Relaxed structures from a DFT study of interstitial W in GaAs (F-43m)

They can include metastable forms and reference structures, such as a clean host or a free molecule. Learned potentials proposed many of the starting structures, and made any amorphous part.

A periodic cell (As128Ga128W, charge +2, net moment 2 μB), relaxed in DD-r2SCAN (8.6% exact exchange):
257
Lattice="-11.3151 11.3151 11.3151 11.3151 -11.3151 11.3151 11.3151 11.3151 -11.3151" pbc="T T T"
As 9.9 12.726 -9.898
Ga 11.317 8.489 -8.484
Ga 8.491 11.312 -8.483
As 9.902 9.902 -7.07
As 7.07 12.721 -7.067
Ga 16.963 5.654 -5.651
Ga 8.491 8.489 -5.66
Ga 14.137 8.486 -5.658
Ga 5.645 11.335 -5.637
As 7.07 9.905 -4.252
As 12.727 4.245 -4.247
As 4.328 6.999 -4.157
As 9.9 7.074 -4.246
As 15.553 7.075 -4.245
As 12.727 9.899 -4.242
As 4.26 12.748 -4.225
Ga 2.807 5.623 -2.794
Ga 8.489 5.663 -2.834
Ga 14.136 5.664 -2.835
Ga 5.696 8.515 -2.789
Ga 11.312 8.486 -2.827
Ga 2.848 11.335 -2.839
Ga 8.489 11.323 -2.829
Ga 5.678 14.165 -2.807
Ga 2.836 16.976 -2.829
As 1.412 1.41 -1.412
As 4.246 4.23 -1.401
As 9.901 4.247 -1.419
As 15.561 4.256 -1.427
As 7.085 7.069 -1.4
As 12.725 7.068 -1.411
As 4.233 9.905 -1.415
As 9.897 9.901 -1.416
As 1.418 12.721 -1.415
As 7.077 12.731 -1.408
As 4.244 15.564 -1.408
As 1.414 18.384 -1.416
Ga 5.648 0.006 -0.003
Ga 11.282 0.036 -0.02
Ga 2.82 2.822 0.007
Ga 19.804 2.824 0.006
Ga 8.462 2.85 -0.023
Ga 14.122 2.864 -0.034
Ga 5.651 5.663 0.004
Ga 11.308 5.657 0.003
Ga 2.825 8.489 0.006
Ga 8.494 8.491 0.009
Ga 14.138 8.484 0.001
Ga 0.002 11.312 0.006
Ga 5.656 11.323 0.004
Ga 2.836 14.144 0.004
Ga 0.004 16.981 0.009
Ga -0.003 22.625 0.001
As 15.644 1.501 1.342
As 7.063 -1.412 1.418
As 18.38 -1.417 1.426
As 4.238 1.412 1.418
As 9.879 1.431 1.394
As 1.41 4.246 1.411
As 7.066 4.247 1.416
As 12.726 4.237 1.426
As -1.41 7.077 1.416
As 4.239 7.074 1.415
As 9.905 7.073 1.42
As 15.554 7.072 1.417
As 1.415 9.903 1.417
As 7.069 9.901 1.412
As 12.727 9.9 1.413
As -1.413 12.726 1.415
As 4.244 12.731 1.419
As 1.414 15.556 1.412
As 7.07 15.557 1.415
As -1.414 18.392 1.42
As 1.413 21.214 1.414
Ga 14.244 0.102 2.651
Ga 5.645 -2.826 2.832
Ga 2.822 -0.001 2.829
Ga 8.465 0.036 2.797
Ga -0.003 2.83 2.829
Ga 5.646 2.834 2.824
Ga 11.297 2.809 2.812
Ga -2.821 5.666 2.834
Ga 2.823 5.658 2.827
Ga 8.488 5.657 2.823
Ga 14.14 5.664 2.832
Ga 0.001 8.489 2.832
Ga 5.658 8.486 2.827
Ga 11.316 8.489 2.831
Ga -2.829 11.31 2.827
Ga 2.83 11.317 2.832
Ga 8.484 11.314 2.829
Ga -0.001 14.145 2.827
Ga 5.657 14.144 2.835
Ga 2.827 16.971 2.829
Ga 17.011 2.869 2.857
As 7.064 -4.24 4.246
As 18.38 -4.232 4.241
As 4.236 -1.414 4.244
W 12.723 -1.42 4.238
As 15.501 -1.41 4.248
As 1.412 1.416 4.242
As 7.061 1.416 4.243
As 12.733 1.358 4.248
As -1.418 4.241 4.244
As 4.238 4.245 4.242
As 9.911 4.237 4.241
As 15.548 4.242 4.248
As -4.246 7.069 4.244
As 1.412 7.071 4.243
As 7.074 7.068 4.24
As 12.73 7.075 4.245
As -1.416 9.899 4.243
As 4.243 9.899 4.242
As 9.899 9.9 4.242
As -4.242 12.725 4.242
As 1.412 12.731 4.242
As 7.071 12.728 4.243
As -1.419 15.561 4.24
As 4.241 15.558 4.243
As 1.413 18.386 4.242
As 9.859 -1.387 4.271
Ga 8.451 2.864 5.637
Ga -5.624 16.938 5.637
Ga 11.282 -5.679 5.694
Ga 8.465 -2.861 5.694
Ga 0.002 0.002 5.66
Ga 5.645 -0.002 5.656
Ga -2.826 2.828 5.666
Ga 2.826 2.829 5.655
Ga 14.163 2.818 5.678
Ga -5.659 5.661 5.666
Ga -0.001 5.656 5.657
Ga 5.65 5.664 5.651
Ga 11.317 5.664 5.655
Ga -2.831 8.486 5.657
Ga 2.827 8.486 5.652
Ga 8.486 8.484 5.653
Ga -0.001 11.314 5.652
Ga 5.657 11.312 5.656
Ga 11.314 11.309 5.657
Ga -2.823 14.137 5.65
Ga 2.825 14.144 5.656
Ga 8.482 14.134 5.664
Ga -0.003 16.973 5.653
Ga 14.243 -3.008 5.759
Ga 11.136 0.102 5.76
As 12.733 -1.41 7.016
As 9.879 -4.264 7.089
As 7.061 -1.415 7.074
As -1.411 1.416 7.074
As 4.238 1.412 7.07
As -4.238 4.249 7.074
As 1.413 4.243 7.071
As 12.733 4.242 7.063
As 7.058 4.256 7.076
As -7.071 7.076 7.074
As -1.414 7.073 7.07
As 4.24 7.075 7.068
As 9.902 7.072 7.069
As -4.244 9.901 7.071
As 1.414 9.901 7.066
As 7.073 9.899 7.068
As 12.727 9.899 7.074
As -1.413 12.727 7.068
As 4.24 12.727 7.068
As 9.903 12.725 7.07
As -4.232 15.545 7.076
As 7.065 15.552 7.07
As 9.827 1.501 7.159
Ga 8.462 -5.681 8.508
Ga 5.646 -2.834 8.492
Ga 11.298 -2.846 8.467
Ga 2.826 -0.003 8.487
Ga 8.451 -0.021 8.521
Ga 0.004 2.829 8.487
Ga 5.652 2.823 8.481
Ga 11.342 2.869 8.527
Ga -2.823 5.664 8.487
Ga 2.834 5.654 8.478
Ga 8.491 5.661 8.482
Ga -5.658 8.492 8.487
Ga 0.002 8.489 8.475
Ga 5.662 8.481 8.476
Ga 11.314 8.484 8.488
Ga -2.833 11.321 8.478
Ga 2.826 11.313 8.475
Ga 8.492 11.307 8.48
Ga -5.664 14.139 8.481
Ga -0.006 14.149 8.476
Ga 5.651 14.138 8.482
As 9.901 -7.077 9.905
As 7.066 -4.242 9.905
As 12.726 -4.232 9.895
As 4.238 -1.416 9.903
As 9.911 -1.417 9.895
As 1.413 1.413 9.901
As 7.058 1.418 9.914
As -1.415 4.242 9.9
As 4.24 4.237 9.895
As 9.896 4.258 9.915
As -4.245 7.072 9.9
As 1.415 7.074 9.893
As 7.075 7.073 9.896
As -7.074 9.9 9.901
As -1.412 9.903 9.893
As 4.244 9.9 9.891
As 9.896 9.897 9.904
As -4.25 12.727 9.895
As 1.413 12.731 9.89
As 7.084 12.733 9.888
Ga 5.652 -5.654 11.321
Ga 11.308 -5.655 11.315
Ga 8.488 -2.835 11.315
Ga -0.001 -0.001 11.314
Ga 5.65 -0.008 11.322
Ga -2.823 2.829 11.322
Ga 2.834 2.819 11.312
Ga 8.491 2.824 11.319
Ga 0.023 5.639 11.298
Ga 5.678 5.634 11.292
Ga -5.658 5.664 11.322
Ga -8.488 8.486 11.314
Ga -2.848 8.51 11.298
Ga 2.864 8.454 11.295
Ga 8.485 8.48 11.318
Ga 5.691 11.294 11.281
As 7.085 -7.058 12.727
As 7.074 -1.418 12.726
As -1.414 1.412 12.731
As 4.24 1.41 12.733
As 1.415 4.235 12.732
As 7.075 4.238 12.731
As -1.45 7.037 12.695
As -7.075 7.073 12.731
As 4.258 7.051 12.71
As 1.441 9.928 12.688
Ga 5.658 -2.831 14.144
Ga 2.827 -0.006 14.144
Ga 0.002 2.817 14.147
Ga 5.662 2.818 14.139
Ga 2.864 5.636 14.112
Ga 8.485 5.66 14.138
Ga -0.069 8.416 14.076
Ga 5.637 8.469 14.128
Ga -2.847 5.64 14.168
As 4.244 -1.416 15.557
As 1.414 1.408 15.559
As -1.413 4.235 15.561
As 4.244 4.232 15.558
As 1.44 7.028 15.586
Ga 2.83 -2.826 16.975
Ga 5.657 -0.002 16.97
Ga 2.826 2.816 16.971
As 4.24 1.41 18.385
As 1.413 4.232 18.389
Ga 2.825 -0.002 19.802
Ga -0.006 2.817 19.807

A periodic cell (As128Ga128W, charge +1, net moment 1 μB), relaxed in DD-r2SCAN (8.6% exact exchange):
257
Lattice="-11.3151 11.3151 11.3151 11.3151 -11.3151 11.3151 11.3151 11.3151 -11.3151" pbc="T T T"
Ga 8.586 11.323 -8.587
W 7.071 9.901 -7.072
As 9.969 9.903 -7.07
As 7.033 12.681 -7.033
Ga 8.587 8.386 -5.65
Ga 5.629 5.635 -5.63
Ga 8.49 14.117 -5.646
Ga 5.506 11.466 -5.507
As 7.033 9.939 -4.292
As 12.731 4.241 -4.243
As 9.932 7.04 -4.197
As 4.231 7.054 -4.231
As 4.139 12.833 -4.139
Ga 5.646 8.482 -2.856
Ga 8.49 11.326 -2.856
Ga 2.814 5.641 -2.814
Ga 8.463 5.64 -2.81
Ga 14.144 5.663 -2.833
Ga 11.332 8.509 -2.81
Ga 2.786 11.297 -2.787
Ga 5.675 14.186 -2.787
Ga 2.831 16.979 -2.831
As 1.416 1.414 -1.416
As 7.073 1.41 -1.412
As 4.242 4.238 -1.41
As 9.9 4.24 -1.411
As 15.557 4.247 -1.42
As 1.41 7.07 -1.411
As 7.063 7.085 -1.422
As 12.732 7.073 -1.411
As 4.249 9.897 -1.418
As 9.887 9.909 -1.421
As 1.393 12.734 -1.394
As 7.076 12.723 -1.418
As 4.238 15.579 -1.394
As 1.417 18.39 -1.418
Ga 11.317 0.005 0.004
Ga 16.944 0.028 -0.023
Ga 2.829 2.824 0.005
Ga 8.483 2.827 0.002
Ga 14.129 2.843 -0.016
Ga 19.778 2.848 -0.017
Ga -0.005 5.657 0.004
Ga 5.652 5.662 -0.002
Ga 11.31 5.662 0
Ga 16.967 5.655 0.004
Ga 2.829 8.482 0
Ga 8.483 8.489 -0.001
Ga -0.013 11.31 0.013
Ga 5.658 11.314 0
Ga 2.831 14.141 0.006
Ga 0.017 16.956 -0.017
Ga 0.012 22.616 -0.012
As 7.074 -1.416 1.414
As 12.736 -1.406 1.427
As 4.245 1.412 1.415
As 9.899 1.415 1.416
As 15.546 1.426 1.397
As -1.383 1.46 1.383
As 1.417 4.246 1.415
As 7.07 4.247 1.409
As 12.725 4.247 1.413
As 18.378 4.236 1.427
As -1.418 7.069 1.417
As 4.242 7.073 1.416
As 9.897 7.075 1.411
As 1.414 9.897 1.414
As 7.071 9.901 1.414
As 12.725 9.902 1.409
As -1.422 12.727 1.421
As 4.245 12.727 1.414
As 1.417 15.555 1.418
As -1.399 18.371 1.398
Ga 5.661 -2.825 2.833
Ga 11.315 -2.826 2.832
Ga 2.835 -0.001 2.831
Ga 8.486 -0.001 2.829
Ga 14.17 0.011 2.824
Ga 5.659 2.831 2.827
Ga 11.314 2.828 2.825
Ga 16.961 2.802 2.824
Ga -2.832 5.657 2.832
Ga 2.83 5.66 2.831
Ga 8.485 5.657 2.825
Ga 14.144 5.658 2.825
Ga 0 8.483 2.829
Ga 5.658 8.486 2.829
Ga 11.315 8.487 2.825
Ga -2.833 11.311 2.833
Ga 2.829 11.311 2.827
Ga 8.486 11.314 2.829
Ga 0.003 14.136 2.827
Ga 5.661 14.143 2.827
Ga -2.802 16.957 2.802
Ga 2.836 16.969 2.827
Ga 0.015 19.774 2.802
Ga 0.017 2.848 2.852
As 7.074 -4.243 4.242
As 4.247 -1.411 4.246
As 9.901 -1.414 4.244
As 1.427 1.418 4.247
As 7.072 1.415 4.241
As 12.732 1.409 4.239
As 4.247 4.246 4.242
As 9.901 4.243 4.24
As 15.564 4.24 4.239
As -4.244 7.071 4.244
As 1.41 7.067 4.245
As 7.073 7.072 4.241
As 12.729 7.071 4.24
As -1.415 9.898 4.242
As 4.242 9.899 4.242
As 9.9 9.899 4.241
As -4.247 12.725 4.246
As 1.416 12.726 4.241
As 7.074 12.73 4.242
As -1.413 15.55 4.242
As 4.246 15.556 4.241
As -4.246 18.318 4.245
As 1.422 18.386 4.242
As 12.736 -4.23 4.251
As 15.606 -1.376 4.282
As -1.428 4.236 4.251
Ga 14.101 2.871 5.64
Ga 0.012 16.96 5.644
Ga 11.317 -5.653 5.663
Ga 2.835 -2.827 5.657
Ga 8.486 -2.829 5.657
Ga 14.17 -2.833 5.669
Ga 0.022 0.028 5.685
Ga 5.661 0.002 5.66
Ga 11.314 -0.001 5.656
Ga 2.84 2.835 5.662
Ga 8.488 2.828 5.653
Ga -5.657 5.658 5.656
Ga -0.005 5.655 5.663
Ga 5.661 5.659 5.656
Ga 11.302 5.67 5.652
Ga -2.829 8.486 5.657
Ga 2.827 8.485 5.656
Ga 8.482 8.49 5.653
Ga -5.66 11.311 5.66
Ga -0.002 11.313 5.654
Ga 5.655 11.317 5.653
Ga 11.313 11.311 5.656
Ga -2.831 14.137 5.657
Ga 2.828 14.144 5.651
As 7.073 -7.069 7.068
As 4.245 -4.242 7.07
As 9.899 -4.242 7.072
As 1.427 -1.41 7.076
As 7.072 -1.417 7.072
As 12.732 -1.418 7.066
As -1.397 1.426 7.084
As 4.248 1.417 7.075
As 9.9 1.412 7.069
As -4.24 4.24 7.066
As 1.419 4.247 7.073
As 7.073 4.241 7.068
As 12.708 4.264 7.077
As -7.07 7.072 7.069
As -1.416 7.073 7.072
As 4.245 7.073 7.069
As 9.893 7.079 7.07
As -4.241 9.9 7.072
As 1.411 9.899 7.068
As 7.069 9.904 7.068
As -7.075 12.724 7.075
As -1.416 12.727 7.07
As 4.24 12.732 7.066
As 9.899 12.727 7.069
As -4.248 15.545 7.076
Ga 8.483 -5.656 8.484
Ga 5.659 -2.831 8.488
Ga 11.314 -2.833 8.485
Ga 2.84 0.005 8.493
Ga 8.488 -0.004 8.485
Ga 0.016 2.843 8.501
Ga 5.663 2.829 8.486
Ga 11.308 2.826 8.484
Ga -2.825 5.658 8.485
Ga 2.833 5.663 8.486
Ga 8.487 5.654 8.478
Ga -5.654 8.484 8.485
Ga -0.002 8.489 8.484
Ga 5.658 8.488 8.479
Ga 11.318 8.485 8.478
Ga -8.487 11.309 8.486
Ga -2.827 11.313 8.488
Ga 2.822 11.32 8.475
Ga 8.484 11.314 8.479
Ga -5.663 14.133 8.493
Ga -0.006 14.144 8.482
Ga 5.652 14.15 8.475
As 9.9 -7.069 9.897
As 7.07 -4.248 9.904
As 4.247 -1.416 9.903
As 9.901 -1.418 9.901
As 1.419 1.415 9.905
As 7.073 1.411 9.899
As -1.413 4.247 9.904
As 4.243 4.241 9.899
As 9.897 4.24 9.897
As -4.24 7.071 9.901
As 1.411 7.073 9.897
As 7.073 7.071 9.893
As -7.069 9.899 9.899
As -1.41 9.902 9.904
As 4.239 9.905 9.888
As 9.902 9.899 9.893
As 1.41 12.73 9.895
As 7.067 12.733 9.888
Ga 2.83 -2.826 11.317
Ga 8.485 -2.832 11.315
Ga -0.005 0.005 11.313
Ga 5.661 -0.002 11.316
Ga -2.825 2.828 11.315
Ga 2.833 2.828 11.32
Ga 8.487 2.821 11.312
Ga 5.671 5.645 11.303
Ga -5.653 5.67 11.328
Ga 0 5.662 11.319
Ga -8.479 8.485 11.312
Ga -2.826 8.487 11.315
Ga 2.809 8.509 11.298
Ga 8.513 8.459 11.3
Ga -5.656 11.311 11.316
As 4.242 -4.242 12.731
As 7.073 -1.417 12.73
As -1.416 1.415 12.731
As 4.245 1.412 12.73
As -4.24 4.243 12.729
As 1.411 4.24 12.73
As 7.073 4.235 12.728
As 4.197 7.04 12.698
As -7.07 7.079 12.736
As -1.412 7.075 12.732
As -9.893 9.899 12.728
As 7.069 9.903 12.661
Ga 5.649 8.386 14.044
Ga 5.658 -2.829 14.144
Ga 2.827 -0.002 14.142
Ga -0.003 2.827 14.147
Ga 5.658 2.822 14.146
Ga -2.826 5.657 14.144
Ga 2.809 5.64 14.167
As 4.242 -1.415 15.556
As 1.411 1.41 15.557
As -1.41 4.247 15.56
As 4.239 4.23 15.562
Ga 2.829 -2.831 16.969
Ga -2.827 2.83 16.971
Ga 2.822 2.817 16.977
Ga -5.656 5.659 16.969
As 1.416 -1.416 18.383
As 1.41 4.238 18.388
Ga -0.006 2.824 19.801

A periodic cell (As128Ga128W), relaxed in DD-r2SCAN (8.6% exact exchange):
257
Lattice="-11.3151 11.3151 11.3151 11.3151 -11.3151 11.3151 11.3151 11.3151 -11.3151" pbc="T T T"
Ga 11.314 11.314 -11.314
As 9.899 12.727 -9.898
Ga 11.315 8.487 -8.486
Ga 8.484 11.314 -8.485
As 12.729 7.073 -7.072
As 9.9 9.901 -7.072
As 7.074 12.728 -7.065
Ga 11.314 5.658 -5.659
Ga 16.968 5.656 -5.656
Ga 8.484 8.487 -5.659
Ga 5.649 11.326 -5.647
As 12.727 4.244 -4.245
As 4.276 7.038 -4.209
As 9.899 7.074 -4.245
As 15.555 7.072 -4.243
As 7.075 9.907 -4.244
As 4.253 12.74 -4.232
Ga 11.313 2.83 -2.832
Ga 8.486 5.66 -2.832
Ga 14.141 5.659 -2.831
Ga 5.67 8.502 -2.816
Ga 11.314 8.488 -2.83
Ga 2.839 11.326 -2.837
Ga 8.489 11.317 -2.827
Ga 5.666 14.153 -2.819
Ga 2.83 16.976 -2.827
As 1.412 1.413 -1.413
As 4.241 4.24 -1.411
As 9.899 4.247 -1.418
As 15.556 4.246 -1.418
As 7.075 7.073 -1.411
As 12.727 7.073 -1.415
As 4.241 9.907 -1.411
As 9.902 9.902 -1.413
As 1.421 12.728 -1.411
As 7.075 12.73 -1.411
As 4.243 15.562 -1.41
As 1.415 18.388 -1.413
Ga 5.653 0.002 -0.001
Ga 11.304 0.011 0.009
Ga 2.826 2.827 0.002
Ga 8.476 2.838 -0.009
Ga 14.127 2.841 -0.013
Ga 19.801 2.826 0.003
Ga -0.002 5.656 0.004
Ga 5.654 5.66 0
Ga 11.313 5.661 -0.001
Ga 16.969 5.657 0.003
Ga 2.827 8.487 -0.002
Ga 8.488 8.489 0.002
Ga 14.142 8.486 0.001
Ga 0.001 11.314 -0.002
Ga 5.658 11.317 0.004
Ga 2.83 14.145 0.004
Ga 0.002 16.975 0.002
As 1.414 -1.414 1.415
As 7.068 -1.408 1.416
As 4.24 1.414 1.414
As 9.889 1.425 1.404
As 15.591 1.448 1.381
As 1.412 4.242 1.416
As 7.067 4.247 1.414
As 12.722 4.246 1.416
As -1.415 7.072 1.417
As 4.24 7.074 1.414
As 9.9 7.074 1.414
As 15.555 7.071 1.417
As 1.414 9.901 1.414
As 7.072 9.902 1.416
As -1.413 12.727 1.414
As 4.243 12.729 1.417
As 1.415 15.559 1.416
As 7.068 15.555 1.416
As -1.413 18.387 1.414
Ga 5.659 -2.828 2.83
Ga 2.828 -0.001 2.829
Ga 8.494 0.011 2.818
Ga 14.205 0.062 2.767
Ga -0.001 2.828 2.83
Ga 5.653 2.83 2.827
Ga 11.304 2.82 2.818
Ga 16.985 2.841 2.845
Ga -2.827 5.659 2.832
Ga 2.827 5.658 2.828
Ga 8.484 5.661 2.827
Ga 14.142 5.656 2.83
Ga 0 8.487 2.829
Ga 5.656 8.488 2.828
Ga 11.315 8.486 2.829
Ga -2.828 11.314 2.828
Ga 2.828 11.314 2.829
Ga 8.487 11.316 2.83
Ga 0.001 14.143 2.828
Ga 5.655 14.142 2.832
Ga -2.826 16.971 2.827
Ga 2.829 16.973 2.83
As 4.243 -1.414 4.243
As 9.87 -1.414 4.243
W 12.729 -1.415 4.244
As 15.587 -1.415 4.244
As 1.414 1.413 4.243
As 7.068 1.413 4.236
As 12.728 1.444 4.243
As -1.413 4.244 4.245
As 4.241 4.244 4.242
As 9.901 4.246 4.236
As -4.243 7.073 4.245
As 1.414 7.073 4.243
As 7.07 7.073 4.242
As 12.729 7.071 4.243
As -1.414 9.901 4.243
As 4.242 9.901 4.243
As 9.901 9.901 4.243
As -4.243 12.728 4.242
As 1.414 12.728 4.243
As 7.07 12.728 4.245
As -1.413 15.557 4.242
As 4.241 15.557 4.245
As 7.068 -4.242 4.25
As 15.556 4.246 4.25
Ga 8.473 2.841 5.641
Ga 11.304 -5.649 5.668
Ga 14.205 -2.891 5.72
Ga 2.828 -2.828 5.657
Ga 8.494 -2.839 5.668
Ga -0.001 -0.001 5.657
Ga 5.659 -0.001 5.657
Ga 11.252 0.062 5.72
Ga -2.826 2.83 5.659
Ga 2.829 2.828 5.656
Ga 14.154 2.82 5.668
Ga -5.657 5.661 5.659
Ga 0.001 5.658 5.658
Ga 5.655 5.659 5.655
Ga 11.316 5.656 5.656
Ga -2.829 8.488 5.658
Ga 2.828 8.487 5.658
Ga 8.487 8.486 5.656
Ga 0 11.314 5.658
Ga 5.656 11.313 5.658
Ga -2.827 14.142 5.655
Ga 2.827 14.143 5.658
Ga 8.484 14.14 5.659
As 9.889 -4.254 7.083
As 1.414 -1.414 7.071
As 7.068 -1.421 7.071
As 12.729 -1.415 7.102
As -1.413 1.414 7.072
As 4.243 1.412 7.07
As 9.867 1.448 7.106
As -4.24 4.247 7.073
As 1.415 4.242 7.07
As 7.068 4.246 7.071
As 12.736 4.246 7.071
As -7.072 7.074 7.072
As -1.413 7.074 7.073
As 4.243 7.072 7.07
As 9.902 7.071 7.07
As -4.245 9.902 7.07
As 1.414 9.901 7.072
As 7.072 9.899 7.07
As -1.415 12.729 7.07
As 4.24 12.727 7.073
As 9.9 12.727 7.072
As -4.24 15.555 7.071
As 7.067 15.554 7.073
Ga 11.313 -8.49 8.488
Ga 8.476 -5.667 8.496
Ga 14.127 -5.671 8.499
Ga 5.653 -2.831 8.488
Ga 11.304 -2.84 8.478
Ga 2.829 -0.002 8.485
Ga 8.473 -0.016 8.499
Ga 0.002 2.827 8.484
Ga 5.657 2.826 8.483
Ga 11.331 2.841 8.499
Ga -2.826 5.66 8.487
Ga 2.83 5.656 8.483
Ga 8.489 5.657 8.483
Ga -5.66 8.489 8.484
Ga 0 8.487 8.488
Ga 5.658 8.484 8.483
Ga 11.316 8.486 8.485
Ga -2.831 11.317 8.483
Ga 2.827 11.314 8.488
Ga 8.488 11.312 8.484
Ga -5.661 14.144 8.483
Ga 5.654 14.141 8.487
As 9.899 -7.076 9.905
As 7.067 -4.244 9.905
As 12.722 -4.242 9.904
As 4.241 -1.416 9.902
As 9.901 -1.421 9.904
As 1.415 1.413 9.9
As 7.068 1.413 9.904
As -1.414 4.24 9.898
As 4.243 4.239 9.897
As 9.901 4.246 9.904
As -4.247 7.073 9.898
As 1.421 7.073 9.898
As 7.075 7.071 9.897
As -7.074 9.902 9.9
As -1.414 9.907 9.898
As 4.241 9.894 9.898
As 9.902 9.899 9.9
As -4.248 12.73 9.897
As 1.407 12.728 9.898
As 7.075 12.728 9.898
Ga 8.484 -2.831 11.319
Ga 0.001 0 11.316
Ga 5.655 -0.003 11.317
Ga -2.826 2.829 11.318
Ga 2.83 2.825 11.314
Ga 8.489 2.826 11.315
Ga 0.016 5.645 11.302
Ga 5.666 5.648 11.306
Ga -5.658 5.66 11.318
Ga -8.486 8.488 11.316
Ga -2.842 8.502 11.303
Ga 2.839 8.476 11.324
Ga 8.489 8.484 11.314
Ga 5.67 11.299 11.302
As 7.075 -7.069 12.731
As 1.414 -1.414 12.73
As 7.07 -1.416 12.731
As -1.413 1.415 12.732
As 4.243 1.412 12.729
As 1.421 4.24 12.731
As 7.075 4.239 12.729
As -1.448 7.038 12.696
As -7.072 7.074 12.732
As 4.253 7.061 12.719
As 1.414 9.901 12.7
As 7.074 9.894 12.731
Ga 5.656 -2.829 14.145
Ga 2.828 0 14.144
Ga 0.001 2.83 14.145
Ga 5.658 2.825 14.142
Ga 2.839 5.666 14.133
Ga -0.063 8.424 14.082
Ga 5.648 8.475 14.133
Ga -2.842 5.645 14.16
As 4.242 -1.414 15.558
As 1.414 1.415 15.558
As -1.414 4.24 15.565
As 4.241 4.24 15.551
As 1.414 7.042 15.558
As 7.074 7.073 15.551
Ga 2.828 -2.829 16.972
Ga 0 0 16.972
Ga 5.656 0 16.971
Ga 2.827 2.83 16.972
Ga 5.67 5.645 16.957
As 1.414 -1.415 18.386
As 4.24 1.415 18.385
As 1.407 4.24 18.386
Ga 2.827 0 19.8
